Relaxed structures from a DFT study of S substituting for Si at the (111) twin boundary in MnP-type NiSi

They can include metastable forms and reference structures, such as a clean host or a free molecule. Learned potentials proposed many of the starting structures, and made any amorphous part.

A slab (Ni120SSi119), relaxed in r2SCAN with the first 42 atoms held:
240
Lattice="10.3848 6.2326 0 -7.9396 6.2326 0 0 0 37.08" pbc="T T F"
Si -6.46 6.604 17.323
Si -0.352 6.603 17.323
Si 5.756 6.603 17.323
Ni -4.723 5.061 17.432
Ni 1.385 5.062 17.432
Ni 7.494 5.061 17.432
Si -2.501 4.282 17.643
Si 3.607 4.282 17.643
Si 1.776 10.515 17.643
Ni 2.162 2.571 17.686
Si -0.055 3.265 17.675
Ni 0.33 8.804 17.686
Ni 6.438 8.804 17.686
Si -1.886 9.498 17.675
Si 4.222 9.498 17.675
Si -4.05 7.264 17.844
Si 2.059 7.263 17.844
Si 8.167 7.263 17.844
Ni 0.085 1.333 18.978
Ni -0.811 5.036 18.977
Ni 5.298 5.035 18.977
Ni -1.746 7.565 18.978
Ni 4.362 7.565 18.978
Ni 3.466 11.268 18.977
Si -4.04 7.27 20.108
Si 2.068 7.269 20.108
Si 8.176 7.269 20.108
Ni 2.168 2.575 20.275
Si -0.048 3.268 20.272
Si -2.494 4.283 20.309
Si 3.614 4.283 20.309
Ni 0.337 8.808 20.275
Ni 6.445 8.808 20.275
Si -1.879 9.5 20.272
Si 4.229 9.5 20.272
Si 1.783 10.516 20.309
Ni -4.713 5.064 20.511
Ni 1.395 5.064 20.511
Ni 7.504 5.064 20.511
Si -6.449 6.605 20.629
Si -0.341 6.605 20.629
Si 5.767 6.605 20.629
Ni -0.961 1 6.497
Ni -2.792 7.233 6.498
Ni 3.316 7.233 6.498
Ni -1.702 4.899 6.86
Ni 4.406 4.899 6.86
Ni 2.575 11.133 6.86
Si -5.631 5.254 7.184
Si 0.477 5.254 7.184
Si 6.585 5.255 7.184
Si 0.716 1.933 7.528
Si -1.793 2.803 7.473
Si 4.316 2.803 7.473
Si -1.115 8.166 7.528
Si 4.993 8.166 7.529
Si 2.484 9.036 7.472
Ni -3.952 3.65 7.609
Ni 2.156 3.65 7.609
Ni 0.324 9.883 7.609
Ni -5.075 7.37 7.868
Ni 1.033 7.37 7.868
Ni 7.141 7.37 7.868
Si -3.357 5.818 8.052
Si 2.752 5.817 8.052
Si 8.86 5.818 8.052
Ni -7.153 6.217 8.806
Ni -1.045 6.217 8.806
Ni 5.063 6.217 8.805
Ni -0.141 3.713 8.914
Ni 5.967 3.713 8.914
Ni 4.136 9.945 8.914
Si -4.019 4.027 9.793
Si 2.089 4.027 9.793
Si 0.257 10.26 9.793
Ni -2.257 2.537 9.916
Ni 3.851 2.537 9.916
Ni 2.019 8.77 9.916
Si 0.001 1.758 10.108
Si -5.478 6.99 10.11
Si 0.63 6.99 10.109
Si 6.738 6.99 10.11
Si -1.83 7.991 10.109
Si 4.278 7.991 10.109
Ni -3.239 6.22 10.315
Ni 2.869 6.22 10.315
Ni 8.977 6.22 10.315
Si -1.515 4.673 10.481
Si 4.593 4.673 10.481
Si 2.761 10.906 10.481
Ni -5.393 4.996 11.281
Ni 0.716 4.996 11.281
Ni 6.824 4.996 11.281
Ni 1.69 2.501 11.529
Ni -0.141 8.734 11.529
Ni 5.967 8.734 11.529
Si -2.16 2.815 12.206
Si 3.948 2.815 12.206
Si 2.117 9.047 12.206
Ni -0.445 1.293 12.438
Ni -2.276 7.525 12.439
Ni 3.832 7.525 12.439
Si -3.676 5.759 12.604
Si 2.433 5.759 12.604
Si 8.541 5.759 12.604
Si -6.137 6.748 12.669
Si -0.029 6.748 12.669
Si 6.079 6.748 12.669
Ni -1.428 4.984 12.791
Ni 4.68 4.984 12.791
Ni 2.849 11.216 12.79
Si 0.28 3.453 13.023
Si -1.551 9.686 13.023
Si 4.557 9.686 13.023
Ni -3.56 3.759 13.736
Ni 2.547 3.759 13.736
Ni 0.716 9.991 13.736
Ni -4.411 7.508 13.989
Ni 1.698 7.508 13.99
Ni 7.806 7.508 13.99
Si -0.323 1.557 14.729
Si -2.155 7.79 14.73
Si 3.954 7.79 14.73
Ni -6.544 6.264 14.981
Ni -0.436 6.265 14.98
Ni 5.672 6.265 14.98
Si -1.845 4.519 15.085
Si 4.263 4.519 15.084
Si 2.432 10.751 15.084
Si -4.31 5.504 15.171
Si 1.798 5.504 15.171
Si 7.906 5.504 15.17
Ni 0.404 3.722 15.306
Ni -1.428 9.954 15.307
Ni 4.68 9.955 15.307
Si 2.116 2.201 15.479
Si 0.284 8.434 15.48
Si 6.392 8.434 15.48
Ni -1.717 2.547 16.219
Ni -3.549 8.78 16.219
Ni 2.559 8.78 16.219
Ni -2.574 6.267 16.495
Ni 3.535 6.267 16.494
Ni 9.642 6.267 16.494
Ni -2.562 6.268 21.454
Ni 3.546 6.272 21.453
Ni 9.656 6.269 21.452
Ni -1.706 2.551 21.735
Ni -3.54 8.784 21.735
Ni 2.57 8.782 21.736
Si 2.121 2.197 22.472
Si 0.296 8.432 22.477
Si 6.407 8.432 22.478
Ni 0.414 3.722 22.64
Ni 4.694 9.948 22.638
Ni -1.412 9.956 22.631
Si -4.302 5.501 22.772
Si 1.807 5.507 22.772
Si 7.919 5.509 22.776
Si -1.835 4.52 22.875
Si 4.277 4.527 22.86
Si 2.446 10.753 22.871
Ni -6.537 6.263 22.976
Ni -0.428 6.266 22.979
Ni 5.685 6.267 22.975
Si -0.313 1.558 23.225
Si -2.143 7.794 23.219
Si 3.965 7.787 23.224
Ni -4.402 7.503 23.955
Ni 1.712 7.503 23.961
Ni 7.82 7.51 23.967
Ni -3.556 3.76 24.219
Ni 2.556 3.762 24.194
Ni 0.729 9.995 24.212
Si 0.294 3.456 24.928
Si -1.531 9.689 24.915
Si 4.566 9.68 24.927
Ni -1.424 4.987 25.178
Ni 4.696 4.993 25.154
Ni 2.852 11.216 25.181
Si -3.665 5.762 25.339
Si 8.554 5.765 25.345
Si -6.118 6.732 25.285
Si -0.009 6.738 25.284
Si 6.098 6.751 25.291
Si 2.448 5.751 25.352
Ni -0.423 1.3 25.522
Ni -2.26 7.531 25.513
Ni 3.842 7.517 25.522
Si -2.152 2.818 25.74
Si 3.963 2.829 25.695
Si 2.126 9.043 25.734
Ni 1.715 2.488 26.416
Ni -0.122 8.737 26.422
Ni 5.974 8.732 26.442
Ni -5.369 4.972 26.66
Ni 0.745 4.97 26.671
Ni 6.842 4.988 26.661
Si -1.483 4.679 27.49
Si 4.596 4.697 27.466
Si 2.77 10.911 27.487
Ni -3.203 6.209 27.608
Ni 9.011 6.225 27.624
Ni 2.861 6.212 27.673
Si 0.603 6.964 27.819
Si -1.791 7.972 27.836
Si 4.296 7.959 27.84
Si 0.037 1.768 27.854
Ni 3.889 2.481 27.938
Si -5.471 6.949 27.853
Si 6.747 6.962 27.868
Ni -2.241 2.511 28.012
Ni 2.012 8.73 28.014
Si 2.17 4.008 28.157
Si -3.951 4.065 28.172
Si 0.309 10.302 28.165
Ni -0.095 3.745 29.016
Ni 5.984 3.731 28.953
Ni 4.172 9.951 28.956
Ni -7.184 6.203 29.239
Ni -1.09 6.24 29.246
Ni 5.044 6.199 29.244
Si 2.884 5.815 29.999
Si -3.239 5.918 29.996
Si 8.999 5.88 30.001
Ni 1.047 7.264 30.053
Ni 7.133 7.349 30.106
Ni -5.097 7.398 30.077
Si 4.276 2.855 30.311
Ni -3.905 3.635 30.34
Si 2.513 8.934 30.349
Ni 0.379 9.813 30.32
Si 0.597 1.941 30.404
Si -1.774 2.753 30.38
Ni 2.125 3.656 30.359
Si -1.254 8.231 30.403
Si 4.91 8.211 30.387
Si -5.516 5.233 30.597
Si 6.72 5.19 30.614
S 0.485 5.241 30.741

A slab (Ni120SSi119), relaxed in r2SCAN with the first 42 atoms held:
240
Lattice="10.3848 6.2326 0 -7.9396 6.2326 0 0 0 37.08" pbc="T T F"
Si -6.46 6.604 17.323
Si -0.352 6.603 17.323
Si 5.756 6.603 17.323
Ni -4.723 5.061 17.432
Ni 1.385 5.062 17.432
Ni 7.494 5.061 17.432
Si -2.501 4.282 17.643
Si 3.607 4.282 17.643
Si 1.776 10.515 17.643
Ni 2.162 2.571 17.686
Si -0.055 3.265 17.675
Ni 0.33 8.804 17.686
Ni 6.438 8.804 17.686
Si -1.886 9.498 17.675
Si 4.222 9.498 17.675
Si -4.05 7.264 17.844
Si 2.059 7.263 17.844
Si 8.167 7.263 17.844
Ni 0.085 1.333 18.978
Ni -0.811 5.036 18.977
Ni 5.298 5.035 18.977
Ni -1.746 7.565 18.978
Ni 4.362 7.565 18.978
Ni 3.466 11.268 18.977
Si -4.04 7.27 20.108
Si 2.068 7.269 20.108
Si 8.176 7.269 20.108
Ni 2.168 2.575 20.275
Si -0.048 3.268 20.272
Si -2.494 4.283 20.309
Si 3.614 4.283 20.309
Ni 0.337 8.808 20.275
Ni 6.445 8.808 20.275
Si -1.879 9.5 20.272
Si 4.229 9.5 20.272
Si 1.783 10.516 20.309
Ni -4.713 5.064 20.511
Ni 1.395 5.064 20.511
Ni 7.504 5.064 20.511
Si -6.449 6.605 20.629
Si -0.341 6.605 20.629
Si 5.767 6.605 20.629
S -0.851 6.016 5.348
Ni -2.527 7.159 6.449
Ni -0.956 0.98 6.493
Ni 3.329 7.249 6.475
Ni -1.848 4.776 6.774
Ni 4.421 4.894 6.841
Ni 2.579 11.137 6.856
Si 0.389 5.365 7.142
Si -5.624 5.219 7.171
Si 6.596 5.224 7.194
Si 4.384 2.775 7.408
Si 0.737 1.931 7.481
Si -1.805 2.743 7.526
Ni 2.149 3.661 7.524
Si 4.993 8.151 7.543
Si 2.51 9.041 7.479
Ni -3.963 3.629 7.643
Si -1.078 8.241 7.65
Ni 0.37 9.904 7.645
Ni -5.018 7.364 7.817
Ni 7.13 7.339 7.888
Ni 1.061 7.39 7.936
Si -3.358 5.812 8.036
Si 2.745 5.806 7.99
Si 8.878 5.828 8.073
Ni -7.123 6.226 8.777
Ni -1.06 6.213 8.811
Ni 5.062 6.21 8.812
Ni -0.132 3.725 8.852
Ni 4.151 9.945 8.932
Ni 5.969 3.742 8.961
Si 2.093 4.017 9.74
Si -4.008 4.009 9.82
Si 0.273 10.286 9.822
Ni -2.248 2.508 9.937
Ni 3.855 2.538 9.909
Ni 2.027 8.787 9.93
Si 0.022 1.771 10.07
Si -5.456 6.986 10.084
Si 0.617 7.011 10.136
Si 6.731 6.978 10.126
Si -1.849 8.001 10.137
Si 4.274 7.983 10.113
Ni -3.227 6.208 10.312
Ni 2.838 6.225 10.261
Ni 8.992 6.235 10.33
Si -1.508 4.648 10.463
Si 4.567 4.688 10.496
Si 2.776 10.923 10.478
Ni 0.717 4.992 11.246
Ni -5.383 5.001 11.286
Ni 6.815 4.994 11.296
Ni 1.697 2.504 11.505
Ni -0.145 8.739 11.538
Ni 5.958 8.726 11.547
Si -2.162 2.817 12.216
Si 3.947 2.813 12.205
Si 2.117 9.057 12.213
Ni -0.442 1.301 12.424
Ni -2.275 7.524 12.449
Ni 3.822 7.523 12.436
Si -3.674 5.761 12.609
Si 2.434 5.751 12.574
Si 8.539 5.764 12.61
Si -0.027 6.741 12.667
Si 6.07 6.743 12.682
Si -6.133 6.759 12.662
Ni -1.428 4.982 12.782
Ni 4.678 4.978 12.804
Ni 2.849 11.23 12.786
Si 0.289 3.457 13.005
Si -1.552 9.685 13.037
Si 4.548 9.692 13.025
Ni -3.565 3.76 13.738
Ni 2.546 3.759 13.73
Ni 0.719 9.995 13.744
Ni -4.408 7.51 13.992
Ni 1.699 7.502 13.985
Ni 7.804 7.511 13.991
Si -0.323 1.559 14.72
Si -2.154 7.791 14.739
Si 3.953 7.788 14.729
Ni -6.544 6.269 14.976
Ni -0.436 6.263 14.976
Ni 5.67 6.262 14.986
Si -1.846 4.518 15.082
Si 4.26 4.515 15.089
Si 2.435 10.757 15.084
Si -4.311 5.505 15.173
Si 1.798 5.502 15.165
Si 7.906 5.507 15.174
Ni 0.402 3.723 15.297
Ni -1.425 9.954 15.315
Ni 4.679 9.954 15.306
Si 2.115 2.205 15.478
Si 0.286 8.431 15.479
Si 6.39 8.433 15.482
Ni -1.715 2.548 16.217
Ni -3.55 8.78 16.223
Ni 2.559 8.781 16.218
Ni -2.572 6.266 16.498
Ni 3.53 6.266 16.491
Ni 9.645 6.27 16.495
Ni -2.56 6.271 21.451
Ni 3.546 6.27 21.454
Ni 9.655 6.27 21.451
Ni -1.707 2.552 21.735
Ni -3.537 8.783 21.737
Ni 2.57 8.782 21.735
Si 2.124 2.196 22.473
Si 0.296 8.429 22.477
Si 6.404 8.427 22.475
Ni 0.417 3.721 22.636
Ni -1.412 9.953 22.64
Ni 4.696 9.95 22.633
Si -4.3 5.505 22.77
Si 1.809 5.502 22.774
Si 7.919 5.503 22.772
Si -1.83 4.526 22.87
Si 4.28 4.524 22.868
Si 2.448 10.755 22.868
Ni -6.534 6.266 22.975
Ni -0.424 6.266 22.982
Ni 5.685 6.264 22.979
Si -0.311 1.561 23.219
Si -2.14 7.792 23.221
Si 3.965 7.788 23.221
Ni -4.398 7.502 23.959
Ni 1.71 7.498 23.963
Ni 7.821 7.501 23.961
Ni -3.553 3.76 24.199
Ni 2.564 3.755 24.198
Ni 0.73 9.992 24.207
Si 0.303 3.462 24.93
Si -1.523 9.68 24.935
Si 4.577 9.676 24.922
Ni -1.417 4.994 25.171
Ni 4.698 4.984 25.174
Ni 2.864 11.217 25.168
Si 2.443 5.745 25.344
Si -3.663 5.757 25.335
Si 8.56 5.754 25.347
Si -6.118 6.744 25.29
Si 0.004 6.735 25.315
Si 6.107 6.734 25.294
Ni -0.425 1.293 25.507
Ni -2.25 7.521 25.51
Ni 3.852 7.518 25.513
Si -2.143 2.825 25.705
Si 3.964 2.813 25.717
Si 2.133 9.045 25.712
Ni 1.713 2.5 26.429
Ni -0.113 8.723 26.445
Ni 5.986 8.72 26.427
Ni -5.367 4.973 26.66
Ni 0.753 4.977 26.693
Ni 6.862 4.974 26.677
Si -1.498 4.681 27.484
Si 4.618 4.67 27.482
Si 2.776 10.923 27.48
Ni -3.225 6.201 27.602
Ni 2.919 6.2 27.603
Ni 9.002 6.213 27.626
Si 0.035 1.728 27.822
Si -1.796 7.959 27.825
Si 4.317 7.955 27.842
Ni -2.24 2.493 27.948
Si 0.672 6.916 27.941
Si 6.744 6.949 27.884
Si -5.471 6.956 27.857
Ni 3.887 2.497 27.974
Ni 2.054 8.722 27.96
Si -3.963 4.037 28.164
Si 2.166 4.051 28.203
Si 0.343 10.275 28.19
Ni -0.066 3.699 28.916
Ni 6.017 3.712 28.953
Ni 4.145 9.944 28.965
Ni -1.122 6.247 29.18
Ni -7.185 6.22 29.256
Ni 5.005 6.2 29.253
Si -3.21 5.868 29.985
Si 2.718 5.89 29.988
Si 8.999 5.917 30.021
Ni -5.046 7.349 30.074
Ni 0.994 7.411 30.107
Ni 7.173 7.427 30.089
Si 0.708 2.036 30.311
Si -1.78 2.951 30.251
Ni -3.956 3.628 30.338
Ni 2.332 3.619 30.337
Si 2.473 9.002 30.338
Si 4.391 2.74 30.361
Si -1.193 8.174 30.399
Si 4.875 8.188 30.4
Ni 0.337 9.905 30.372
Si -5.52 5.229 30.582
Si 6.695 5.274 30.572
